Relaxed crystal structures

MgBe2S4 (P21/c), relaxed in r2SCAN:
{"group": "P2_1/c", "cell": {"a": 6.89, "b": 6.123, "c": 5.979, "beta": 108.86}, "sites": [["Mg", "2a", 0, 0, 0], ["Be", "4e", 0.3773, 0.0856, 0.6145], ["S", "4e", 0.1096, 0.9109, 0.6298], ["S", "4e", 0.3597, 0.1063, 0.2541]]}

MgBe2S4 (Pnnm), relaxed in r2SCAN:
{"group": "Pnnm", "cell": {"a": 4.965, "b": 13.001, "c": 3.585}, "sites": [["Mg", "2a", 0, 0, 0], ["Be", "4g", 0.5762, 0.1931, 0.5], ["S", "4g", 0.3451, 0.0544, 0.5], ["S", "4g", 0.8098, 0.1841, 0]]}

CuTi2S4 (Fd-3m), relaxed in LDA:
{"group": "Fd-3m", "origin": 2, "cell": {"a": 9.776}, "sites": [["Cu", "8a", 0.125, 0.125, 0.125], ["Ti", "16d", 0.5, 0.5, 0.5], ["S", "32e", 0.2538, 0.2538, 0.2538]]}

BeAl2S4 (Pmn21), relaxed in r2SCAN:
{"group": "Pmn2_1", "cell": {"a": 7.308, "b": 6.254, "c": 5.956}, "sites": [["Be", "2a", 0, 0.1764, 0], ["Al", "4b", 0.2516, 0.3319, 0.5017], ["S", "2a", 0, 0.1736, 0.3577], ["S", "2a", 0, 0.8538, 0.8822], ["S", "4b", 0.2403, 0.3255, 0.8824]]}

BeAl2S4 (P-42m), relaxed in r2SCAN:
{"group": "P-42m", "cell": {"a": 5.131, "c": 5.037}, "sites": [["Be", "1a", 0, 0, 0], ["Al", "2f", 0.5, 0, 0.5], ["S", "4n", 0.2483, 0.2483, 0.231]]}
